Relaxed surfaces of Ta3GeSi13W4 (C2)

Miller indices refer to the conventional cell with roughly a = 4.6 Å, b = 8.0 Å, c = 15.7 Å, beta = 90.1°. A slab's termination, or an adsorbate's site, needn't be the most stable one. Unless it was free, the lattice is the bulk crystal's, which may come from another functional.

A (001) slab (1 Ge, 13 Si, 3 Ta and 4 W atoms), relaxed in r2SCAN+rVV10 with the first 9 atoms held:
21
Lattice="4.6167 0 0 2.2845 4.0119 0 0 0 28.3972" pbc="T T F"
Si 3.453 0.658 11.925
W 1.142 2.002 11.926
Si 3.451 3.348 11.929
Si 4.623 1.342 14.177
Si 2.277 2.662 14.175
W 4.593 4.009 14.18
Si 3.443 0.657 16.428
W 1.142 2.002 16.423
Si 3.457 3.348 16.426
Ge 2.324 1.188 7.058
Si 4.652 2.566 7.461
Ta 2.312 3.93 7.602
Ta 2.311 0.01 9.625
Si 4.569 1.388 9.694
Si 2.354 2.616 9.748
W 4.592 4.007 18.65
Si 4.627 1.343 18.702
Si 2.274 2.659 18.702
Si 3.42 0.641 20.916
Ta 1.142 2 20.939
Si 3.481 3.36 20.917

A (100) slab (5 Ge, 65 Si, 15 Ta and 20 W atoms), relaxed in r2SCAN+rVV10 with the first 42 atoms held:
105
Lattice="7.9826 0 0 0 15.7026 0 0 0 25.3902" pbc="T T F"
Ta 5.99 2.204 10.922
Si 0.649 2.272 10.888
W 1.998 4.475 10.929
Si 4.667 4.473 10.926
Si 7.308 4.477 10.932
Si 0.685 6.724 10.93
Si 3.311 6.725 10.93
W 5.989 6.728 10.93
W 1.997 8.972 10.931
Si 4.676 8.976 10.931
Si 7.303 8.975 10.93
Si 0.675 11.226 10.935
Si 3.317 11.222 10.929
W 5.989 11.225 10.932
Ta 1.998 13.496 10.938
Si 7.322 13.459 10.881
Si 3.331 2.241 10.979
Si 4.64 13.428 10.973
Si 2.724 15.701 12.091
Ge 5.262 15.701 12.091
Ta 7.978 15.701 12.091
Ta 1.998 2.203 13.243
Si 4.64 2.271 13.208
Si 0.675 4.472 13.246
W 5.989 4.474 13.249
Si 4.676 6.723 13.25
Si 7.308 11.222 13.249
Si 3.331 13.458 13.202
Si 7.322 2.24 13.3
Si 3.317 4.476 13.252
W 1.997 6.727 13.25
Si 7.303 6.724 13.251
Si 0.685 8.975 13.251
Si 3.311 8.974 13.251
W 5.989 8.971 13.251
W 1.998 11.224 13.252
Si 4.667 11.226 13.255
Si 0.649 13.427 13.293
Ta 5.99 13.495 13.259
Ge 1.27 15.7 14.411
Ta 3.987 15.7 14.411
Si 6.715 15.7 14.411
Ge 5.217 0.134 7.029
Si 2.657 15.496 7.223
Ta 7.935 15.69 7.399
Si 4.68 2.342 8.399
Si 0.591 13.341 8.408
Si 3.305 13.37 8.401
Si 7.376 2.32 8.46
Ta 2.005 2.153 8.57
Si 0.695 4.508 8.644
Si 3.301 4.493 8.644
Si 4.702 6.724 8.644
Si 7.274 6.727 8.642
Si 0.713 8.975 8.643
Si 3.285 8.979 8.645
Si 4.686 11.207 8.642
Ta 5.984 13.565 8.585
Si 7.283 11.193 8.652
W 5.985 4.445 8.824
W 2.001 6.728 8.81
W 5.985 8.973 8.812
W 2 11.257 8.824
Si 6.682 0.057 9.639
Ta 3.985 15.695 9.637
Ge 1.264 15.652 9.666
W 2.003 4.439 15.478
Si 4.648 4.471 15.512
Si 7.321 4.472 15.52
Si 0.67 6.73 15.508
Si 3.321 6.728 15.511
W 5.989 6.722 15.467
W 1.995 8.974 15.466
Si 4.663 8.969 15.512
Si 7.314 8.967 15.511
Si 0.659 11.227 15.523
Si 3.333 11.226 15.514
W 5.984 11.253 15.478
Si 0.663 2.257 15.57
Si 7.299 13.475 15.569
Si 3.326 2.212 15.707
Ta 5.995 2.177 15.677
Ta 1.992 13.517 15.695
Si 4.657 13.462 15.706
Ta 0.009 0.002 16.858
Si 2.682 15.679 16.947
Ge 5.294 0.062 17.092
W 5.981 4.483 17.622
W 1.988 6.728 17.61
W 5.992 8.97 17.613
W 1.998 11.215 17.625
Si 0.642 4.537 17.768
Si 3.307 4.572 17.772
Si 7.273 6.743 17.801
Si 4.697 6.751 17.799
Si 3.285 8.945 17.799
Si 0.709 8.955 17.799
Si 4.658 11.127 17.775
Si 7.346 11.155 17.77
Ta 1.972 2.265 17.893
Ta 6 13.402 17.904
Si 7.334 2.396 18.05
Si 4.534 2.463 18.028
Si 3.428 13.266 18
Si 0.641 13.299 18.061

A (113) slab (4 Ge, 52 Si, 12 Ta and 16 W atoms), relaxed in r2SCAN+rVV10 with the first 32 atoms held:
84
Lattice="4.6167 0 0 -2.2399 19.7813 0 0 0 28.0068" pbc="T T F"
Ta -0.073 3.397 11.754
Si 3.4 8.952 11.867
W 3.376 0.371 11.969
Si -0.121 5.975 12.015
W -0.03 17.143 12.191
W -1.196 14.143 12.419
W 2.254 11.134 12.641
Si 2.197 2.525 12.831
Ta 1.085 8.109 12.856
Si -1.172 19.332 13.036
Ta 2.238 5.141 13.104
Si 2.284 16.327 13.261
Si 1.119 13.322 13.485
Si -0.051 10.321 13.706
Si -0.055 1.729 13.819
Si 3.412 7.355 13.9
Si 1.115 18.531 14.088
Ge -0.031 4.31 14.187
Si -0.061 15.526 14.31
Si -1.228 12.518 14.533
Si 2.23 9.507 14.762
Ta 2.212 0.957 14.938
Si 1.068 6.512 15.051
Si 2.163 3.535 15.2
W -1.197 17.713 15.153
W 2.254 14.703 15.376
W 1.089 11.703 15.604
W -0.079 8.694 15.826
Si 4.482 0.085 16.016
Ta 3.369 5.669 16.041
Si 1.112 16.892 16.22
Ta -0.095 2.701 16.288
Si -0.183 5.999 7.41
Si 3.377 3.539 7.832
Si 2.115 0.557 8.14
Si -1.275 17.335 8.346
Ta 2.145 5.887 8.503
Si 2.18 14.357 8.572
Si 2.268 8.514 8.721
Si 1.089 11.492 8.705
W 1.048 2.84 8.93
W 2.24 19.549 9.139
W 1.078 16.544 9.36
Si -0.142 4.994 9.63
Ta -1.189 10.572 9.623
W -0.094 13.57 9.588
Si 3.375 1.968 9.839
Ta -0.066 7.64 9.83
Si -0.034 18.721 10.063
Si -1.197 15.74 10.291
Si 2.262 12.755 10.502
Si 2.29 4.206 10.61
Si 1.124 9.822 10.592
Si 1.069 1.155 10.895
Ge 2.276 6.797 10.935
Si 2.271 17.933 11.131
Si 1.115 14.94 11.363
Si -0.044 11.946 11.568
Si -0.053 13.91 16.438
Si -1.21 10.915 16.667
Si 2.23 7.916 16.901
Si 0.015 19.02 17.023
Si 1.068 4.9 17.085
Si -1.188 16.098 17.304
Ge 2.258 1.811 17.437
Si 2.259 13.104 17.501
Si 1.094 10.127 17.735
Si -0.091 7.093 17.979
W 1.152 15.293 18.219
Ta 2.282 18.255 18.203
Si 3.374 4.001 18.363
W -0.019 12.312 18.442
Si 4.457 1.039 18.456
W 3.437 9.301 18.653
W 2.244 6.207 18.862
Si -1.154 14.482 19.244
Si 0.024 17.255 19.244
Ta 1.055 3.166 19.3
Ta 2.151 0.044 19.502
Si 2.329 11.515 19.459
Si 1.176 8.505 19.662
Si -0.057 5.492 19.91
Si 3.392 2.376 20.325
Ge 2.232 19.751 20.762

A (11-3) slab (4 Ge, 52 Si, 12 Ta and 16 W atoms), relaxed in r2SCAN+rVV10 with the first 32 atoms held:
84
Lattice="4.6167 0 0 2.2336 19.7878 0 0 0 27.9939" pbc="T T F"
Ta 4.573 4.884 11.722
Si 3.355 19.079 11.781
Si 4.613 2.247 12.019
Ta 1.088 7.857 11.975
W 4.541 10.877 12.181
W 3.376 13.886 12.402
W 2.21 16.887 12.629
W 3.426 0.107 12.849
Ge 2.305 5.715 12.805
Si 3.415 8.669 12.974
Ta 2.263 3.127 13.055
Si 2.237 11.695 13.243
Si 5.691 14.702 13.471
Si 4.524 17.708 13.695
Si 4.498 6.491 13.817
Si 1.119 0.924 13.918
Si 5.687 9.562 14.088
Si 4.533 3.941 14.177
Si 4.517 12.503 14.304
Si 3.345 15.504 14.52
Si 2.179 18.512 14.741
Ta 2.241 7.325 14.905
Si 3.405 1.732 14.965
Si 2.281 4.688 15.202
Ta 3.372 10.298 15.159
W 2.209 13.318 15.365
W 5.661 16.327 15.585
W 4.494 19.328 15.812
W 1.094 2.549 16.032
Ge 4.589 8.156 15.989
Ta 4.547 5.568 16.238
Si 5.699 11.11 16.158
Si 4.624 2.222 7.346
Si 1.079 4.574 7.636
Si 4.518 7.665 8.111
Si 3.287 10.681 8.345
Ta 2.321 2.229 8.496
Si 2.135 13.697 8.546
Ta 3.39 5.355 8.707
Si 5.617 16.668 8.761
Si 4.461 19.439 8.764
W 2.213 8.388 9.147
W 5.644 11.483 9.354
Ge 4.626 3.228 9.596
W 4.483 14.494 9.563
Si 1.099 6.158 9.656
Ta 4.575 0.63 9.788
W 3.314 17.476 9.786
Si 4.554 9.279 10.03
Si 3.37 12.31 10.268
Si 2.205 15.287 10.503
Si 2.21 3.993 10.562
Si 5.652 18.282 10.7
Si 3.415 7.103 10.902
Si 2.227 1.446 10.97
Si 2.237 10.099 11.108
Si 5.674 13.098 11.339
Si 4.518 16.092 11.567
Si 4.51 14.128 16.435
Si 3.35 17.127 16.638
Si 4.577 0.331 16.872
Si 3.405 3.333 17.108
Si 2.18 8.995 17.082
Si 2.194 6.425 17.384
Si 3.347 12.013 17.404
Si 2.206 14.948 17.497
Si 5.664 17.929 17.712
Si 2.265 1.121 17.938
Si 1.1 4.151 18.162
Ta 4.519 9.811 18.159
Si 4.629 7.161 18.393
Ta 5.66 12.77 18.386
W 4.565 15.759 18.412
W 3.39 18.732 18.643
W 4.609 1.949 18.864
W 3.422 5.023 19.068
Si 3.386 13.699 19.298
Ge 2.156 10.708 19.431
Si 2.29 16.546 19.431
Ta 2.335 8.067 19.485
Si 5.741 19.524 19.657
Si 2.356 2.738 19.863
Si 1.102 5.71 20.175
Si 4.665 8.165 20.601
